Relaxed structures from a DFT study of Al(CH3CH(CH2)CH3)2 adsorbed on Al/Co-terminated CoAl(110)

They can include metastable forms and reference structures, such as a clean host or a free molecule. Learned potentials proposed many of the starting structures, and made any amorphous part.

A slab (Al33C8Co32H18), relaxed in rev-vdW-DF2 with the first 32 atoms held:
91
Lattice="9.8332 0 0 -3.2777 9.2708 0 0 0 25" pbc="T T F"
Al 0 0 6
Co 2.458 0 6
Al 4.917 0 6
Co 7.375 0 6
Co -0.819 2.318 6
Al 1.639 2.318 6
Co 4.097 2.318 6
Al 6.555 2.318 6
Al -1.639 4.635 6
Co 0.819 4.635 6
Al 3.278 4.635 6
Co 5.736 4.635 6
Co -2.458 6.953 6
Al 0 6.953 6
Co 2.458 6.953 6
Al 4.917 6.953 6
Co 0.819 1.159 8.007
Al 3.278 1.159 8.007
Co 5.736 1.159 8.007
Al 8.194 1.159 8.007
Al 0 3.477 8.007
Co 2.458 3.477 8.007
Al 4.917 3.477 8.007
Co 7.375 3.477 8.007
Co -0.819 5.794 8.007
Al 1.639 5.794 8.007
Co 4.097 5.794 8.007
Al 6.555 5.794 8.007
Al -1.639 8.112 8.007
Co 0.819 8.112 8.007
Al 3.278 8.112 8.007
Co 5.736 8.112 8.007
Al 0.002 0.003 10.015
Al 4.92 0.002 10.024
Co 7.372 0.002 10.001
Al 1.639 2.318 10.017
Co 4.104 2.314 10.008
Al 6.553 2.312 10.032
Co 9.01 2.324 9.992
Al -1.636 4.642 10.032
Co 0.812 4.639 10.008
Al 3.277 4.635 10.017
Co 5.739 4.63 9.992
Co -2.456 6.951 10.001
Al -0.003 6.951 10.024
Co 2.452 6.955 9.987
Al 4.914 6.95 10.015
Co -0.813 9.27 9.987
Co 0.828 1.161 11.935
Co 2.458 3.477 11.945
Co 4.088 5.793 11.935
Co 0.819 8.112 11.936
Co 5.736 8.112 11.939
Co 5.74 1.148 11.994
Co 7.375 3.477 11.983
Co -0.824 5.806 11.994
Al 3.269 1.164 12.118
Al 8.22 1.172 12.114
Al -0.011 3.459 12.135
Al 4.927 3.494 12.135
Al 1.647 5.79 12.118
Al 6.53 5.782 12.114
Al -1.649 8.131 12.1
Al 3.288 8.093 12.1
H 5.826 0.926 13.974
H -0.907 6.027 13.974
Al 7.374 3.478 14.321
C 5.961 0.978 15.115
C -1.043 5.975 15.115
H 8.118 1.183 15.209
H 6.633 5.776 15.206
H -2.044 7.914 15.166
H 3.69 8.314 15.165
H 4.594 2.684 15.275
H 0.319 4.265 15.274
H -0.267 8.015 15.275
H 1.914 8.207 15.276
H 3.791 1.101 15.382
C 7.215 1.798 15.399
C 7.533 5.159 15.398
H 1.127 5.845 15.382
C -1.146 7.425 15.581
C 2.792 8.799 15.581
C 4.703 1.653 15.657
C 0.212 5.296 15.657
H 7.245 2.061 16.474
H 7.501 4.897 16.473
H -1.222 7.466 16.68
H 2.869 8.759 16.68
H 4.748 1.709 16.758
H 0.166 5.239 16.757

A slab (Al33C8Co32H18), relaxed in rev-vdW-DF2 with the first 32 atoms held:
91
Lattice="9.8332 0 0 -3.2777 9.2708 0 0 0 25" pbc="T T F"
Al 0 0 6
Co 2.458 0 6
Al 4.917 0 6
Co 7.375 0 6
Co -0.819 2.318 6
Al 1.639 2.318 6
Co 4.097 2.318 6
Al 6.555 2.318 6
Al -1.639 4.635 6
Co 0.819 4.635 6
Al 3.278 4.635 6
Co 5.736 4.635 6
Co -2.458 6.953 6
Al 0 6.953 6
Co 2.458 6.953 6
Al 4.917 6.953 6
Co 0.819 1.159 8.007
Al 3.278 1.159 8.007
Co 5.736 1.159 8.007
Al 8.194 1.159 8.007
Al 0 3.477 8.007
Co 2.458 3.477 8.007
Al 4.917 3.477 8.007
Co 7.375 3.477 8.007
Co -0.819 5.794 8.007
Al 1.639 5.794 8.007
Co 4.097 5.794 8.007
Al 6.555 5.794 8.007
Al -1.639 8.112 8.007
Co 0.819 8.112 8.007
Al 3.278 8.112 8.007
Co 5.736 8.112 8.007
Co 2.448 0.006 9.996
Al 1.643 2.325 10.015
Co 4.094 2.317 10
Al 6.55 2.319 10.022
Co 9.01 2.32 9.992
Al -1.637 4.636 10.028
Co 0.824 4.64 9.995
Al 3.282 4.638 10.029
Co 5.746 4.632 10.01
Co -2.457 6.952 9.999
Al 0.004 6.956 10.012
Co 2.465 6.951 9.996
Al 4.922 6.955 10.029
Al 1.631 9.267 10.011
Co 4.089 9.264 9.986
Al 6.549 9.262 10.024
Co 5.706 1.143 11.929
Co -0.804 5.811 11.938
Co 0.818 8.114 11.935
Al 8.17 1.145 12.044
Co 0.798 1.169 11.965
Co 2.458 3.475 11.953
Co 7.376 3.474 11.98
Co 4.111 5.805 11.955
Co 5.734 8.119 11.982
Al 0.018 3.474 12.098
Al 4.907 3.474 12.131
Al 1.651 5.804 12.144
Al 6.565 5.809 12.15
Al -1.635 8.124 12.122
Al 3.244 1.151 12.16
Al 3.273 8.109 12.158
H 7.794 3.019 13.907
Al 0.196 0.613 14.2
H 3.297 0.328 14.661
C 7.942 2.846 15.039
H 0.074 3.813 15.047
H -1.715 7.805 14.998
H 7.679 0.697 15.19
H 5.843 2.301 15.223
C 8.499 1.44 15.253
H -1.289 4.935 15.279
C -1.859 8.829 15.394
C -0.92 3.924 15.513
H 6.158 4.043 15.46
C 2.789 0.206 15.645
H 2.09 2.282 15.593
C 6.552 3.03 15.647
H 0.558 7.599 16.009
H 8.875 1.378 16.294
C 2.643 1.599 16.261
H -2.385 8.705 16.362
H 3.623 2.06 16.459
C 0.425 8.582 16.488
H -0.781 3.849 16.604
H 1.421 9.035 16.62
H 6.592 2.871 16.738
H 2.094 1.546 17.216
H -0.01 8.416 17.488

A slab (Al33C8Co32H18), relaxed in rev-vdW-DF2 with the first 32 atoms held:
91
Lattice="9.8332 0 0 -3.2777 9.2708 0 0 0 25" pbc="T T F"
Al 0 0 6
Co 2.458 0 6
Al 4.917 0 6
Co 7.375 0 6
Co -0.819 2.318 6
Al 1.639 2.318 6
Co 4.097 2.318 6
Al 6.555 2.318 6
Al -1.639 4.635 6
Co 0.819 4.635 6
Al 3.278 4.635 6
Co 5.736 4.635 6
Co -2.458 6.953 6
Al 0 6.953 6
Co 2.458 6.953 6
Al 4.917 6.953 6
Co 0.819 1.159 8.007
Al 3.278 1.159 8.007
Co 5.736 1.159 8.007
Al 8.194 1.159 8.007
Al 0 3.477 8.007
Co 2.458 3.477 8.007
Al 4.917 3.477 8.007
Co 7.375 3.477 8.007
Co -0.819 5.794 8.007
Al 1.639 5.794 8.007
Co 4.097 5.794 8.007
Al 6.555 5.794 8.007
Al -1.639 8.112 8.007
Co 0.819 8.112 8.007
Al 3.278 8.112 8.007
Co 5.736 8.112 8.007
Co 2.455 0.005 9.993
Co -0.818 2.314 9.988
Al 1.643 2.324 10.017
Co 4.096 2.316 10.003
Al 6.554 2.317 10.016
Co 0.819 4.636 9.999
Al 3.277 4.632 10.023
Co 5.73 4.636 9.991
Al 8.191 4.636 10.016
Co 2.464 6.949 9.991
Al 0.003 6.955 10.016
Al 4.918 6.952 10.03
Co 7.371 6.958 10.004
Al 1.641 9.269 10.019
Co 4.106 9.267 10.008
Al 6.554 9.268 10.034
Co 5.744 1.158 11.945
Co 7.362 3.474 11.932
Co -0.818 5.802 11.941
Co 4.093 5.782 11.947
Co 0.829 8.105 11.937
Co 0.831 1.184 11.977
Co 2.457 3.475 11.955
Co 5.744 8.107 11.995
Al 3.279 1.138 12.132
Al 8.213 1.18 12.131
Al -0.022 3.471 12.1
Al 4.916 3.469 12.144
Al 1.641 5.797 12.131
Al 6.561 5.778 12.106
Al -1.615 8.135 12.12
Al 3.271 8.11 12.117
H 5.856 8.063 13.934
Al 0.912 1.39 14.319
H -0.087 4.402 14.553
H 2.254 3.514 14.864
H 7.722 0.464 15.146
C 5.934 8.128 15.085
H 5.24 6.059 15.246
H 7.016 6.234 15.16
H 3.757 8.098 15.275
C 1.388 3.033 15.363
H -1.769 8.427 15.358
C -2.707 9.016 15.424
C 0.275 4.079 15.557
C 6.093 6.685 15.56
C 4.615 8.727 15.562
H 8.447 2.661 15.721
H 1.625 5.789 15.69
C -0.931 3.491 16.289
C 0.79 5.342 16.253
H -0.003 6.103 16.346
H 1.749 2.711 16.361
H 8.117 4.246 16.447
H 0.493 0.071 16.479
H 6.157 6.654 16.661
H 4.618 8.817 16.662
H -0.636 3.096 17.276
H 1.157 5.104 17.265

A slab (Al33C8Co32H18), relaxed in rev-vdW-DF2 with the first 32 atoms held:
91
Lattice="9.8332 0 0 -3.2777 9.2708 0 0 0 25" pbc="T T F"
Al 0 0 6
Co 2.458 0 6
Al 4.917 0 6
Co 7.375 0 6
Co -0.819 2.318 6
Al 1.639 2.318 6
Co 4.097 2.318 6
Al 6.555 2.318 6
Al -1.639 4.635 6
Co 0.819 4.635 6
Al 3.278 4.635 6
Co 5.736 4.635 6
Co -2.458 6.953 6
Al 0 6.953 6
Co 2.458 6.953 6
Al 4.917 6.953 6
Co 0.819 1.159 8.007
Al 3.278 1.159 8.007
Co 5.736 1.159 8.007
Al 8.194 1.159 8.007
Al 0 3.477 8.007
Co 2.458 3.477 8.007
Al 4.917 3.477 8.007
Co 7.375 3.477 8.007
Co -0.819 5.794 8.007
Al 1.639 5.794 8.007
Co 4.097 5.794 8.007
Al 6.555 5.794 8.007
Al -1.639 8.112 8.007
Co 0.819 8.112 8.007
Al 3.278 8.112 8.007
Co 5.736 8.112 8.007
Co 7.366 0.004 9.997
Al 1.631 2.32 10.021
Co 4.092 2.321 9.992
Al 6.558 2.321 10.016
Co 9.008 2.317 10
Al -1.633 4.637 10.029
Co 0.831 4.633 10.013
Al 3.281 4.637 10.028
Co 5.742 4.638 9.994
Co -2.45 6.951 9.998
Al 0.007 6.955 10.027
Co 2.461 6.952 9.998
Al 4.923 6.956 10.014
Co -0.827 9.264 9.984
Al 1.635 9.263 10.026
Al 6.547 9.266 10.009
Co 0.782 1.139 11.925
Co 4.116 5.808 11.938
Co 5.74 8.116 11.939
Al 3.241 1.149 12.035
Co 5.71 1.165 11.966
Co 2.458 3.478 11.982
Co 7.372 3.47 11.95
Co -0.8 5.807 11.954
Co 0.823 8.124 11.988
Al -0.011 3.472 12.13
Al 4.935 3.475 12.099
Al 6.57 5.803 12.144
Al 3.288 8.117 12.123
Al 8.161 1.149 12.173
Al 1.652 5.818 12.161
Al -1.634 8.109 12.162
H 2.894 2.993 13.889
Al 4.872 0.294 14.12
H 2.401 0.66 14.915
C 3.054 2.726 15.002
H 5.177 3.258 14.977
C 3.331 1.23 15.102
H 2.558 6.575 15.084
H 3.861 8.659 15.058
H 0.9 2.571 15.292
H 4.089 4.631 15.305
C 2.822 8.682 15.435
C 4.241 3.555 15.481
H 1.549 4.215 15.545
H 0.278 7.429 15.529
C 1.754 3.142 15.689
C 2.428 7.28 15.932
H 3.609 1.013 16.154
H 6.108 0.108 16.3
C 0.962 7.212 16.368
H 4.391 3.402 16.563
H 4.405 6.826 16.749
H 1.818 2.945 16.773
H 0.702 6.214 16.753
C 3.351 6.82 17.067
H 0.758 7.943 17.169
H 3.1 5.804 17.409
H 3.258 7.499 17.93

A slab (Al33C8Co32H18), relaxed in rev-vdW-DF2 with the first 32 atoms held:
91
Lattice="9.8332 0 0 -3.2777 9.2708 0 0 0 25" pbc="T T F"
Al 0 0 6
Co 2.458 0 6
Al 4.917 0 6
Co 7.375 0 6
Co -0.819 2.318 6
Al 1.639 2.318 6
Co 4.097 2.318 6
Al 6.555 2.318 6
Al -1.639 4.635 6
Co 0.819 4.635 6
Al 3.278 4.635 6
Co 5.736 4.635 6
Co -2.458 6.953 6
Al 0 6.953 6
Co 2.458 6.953 6
Al 4.917 6.953 6
Co 0.819 1.159 8.007
Al 3.278 1.159 8.007
Co 5.736 1.159 8.007
Al 8.194 1.159 8.007
Al 0 3.477 8.007
Co 2.458 3.477 8.007
Al 4.917 3.477 8.007
Co 7.375 3.477 8.007
Co -0.819 5.794 8.007
Al 1.639 5.794 8.007
Co 4.097 5.794 8.007
Al 6.555 5.794 8.007
Al -1.639 8.112 8.007
Co 0.819 8.112 8.007
Al 3.278 8.112 8.007
Co 5.736 8.112 8.007
Al 0.003 0.006 10.015
Al 4.92 -0.001 10.03
Co 7.377 0 10.001
Al 1.633 2.314 10.011
Co 4.091 2.311 9.99
Al 6.549 2.309 10.019
Co 9.002 2.326 9.998
Al -1.634 4.644 10.019
Co 0.818 4.635 9.999
Al 3.274 4.634 10.025
Co 5.731 4.638 9.993
Co 2.468 6.948 10.008
Co -2.454 6.96 9.992
Al 0.004 6.954 10.025
Al 4.918 6.955 10.025
Co -0.814 9.268 9.995
Co 0.821 1.166 11.937
Co 2.436 3.454 11.936
Co 5.748 8.13 11.936
Co 5.738 1.162 11.968
Co 7.351 3.483 11.968
Co -0.814 5.799 11.955
Co 4.1 5.794 11.98
Co 0.826 8.109 11.954
Al 8.199 1.179 12.14
Al -0.024 3.471 12.149
Al 4.904 3.461 12.064
Al 1.633 5.785 12.132
Al 6.575 5.793 12.078
Al -1.631 8.124 12.143
Al 3.281 8.124 12.135
Al 3.275 1.149 12.153
H 4.47 5.483 13.884
Al 6.973 3.428 14.284
H 8.643 0.779 14.807
C 4.624 5.341 15.021
H 6.537 6.413 15.031
H 4.526 3.176 15.076
H -0.444 3.134 15.177
C 5.273 3.978 15.245
H 2.562 4.668 15.231
H 5.114 7.463 15.199
H 2.769 6.432 15.422
H 6.274 0.934 15.509
C 8.398 2.799 15.535
C 5.528 6.482 15.475
C 3.227 5.451 15.63
C 8.425 1.28 15.776
C 7.065 0.773 16.264
H 5.546 3.904 16.317
H 0.693 1.214 16.356
H 8.23 3.311 16.505
H 3.808 8.966 16.488
H 5.647 6.45 16.572
C -0.285 0.882 16.739
H 3.283 5.323 16.724
H 6.314 9.062 16.885
H 6.761 1.301 17.184
H -0.438 1.352 17.724
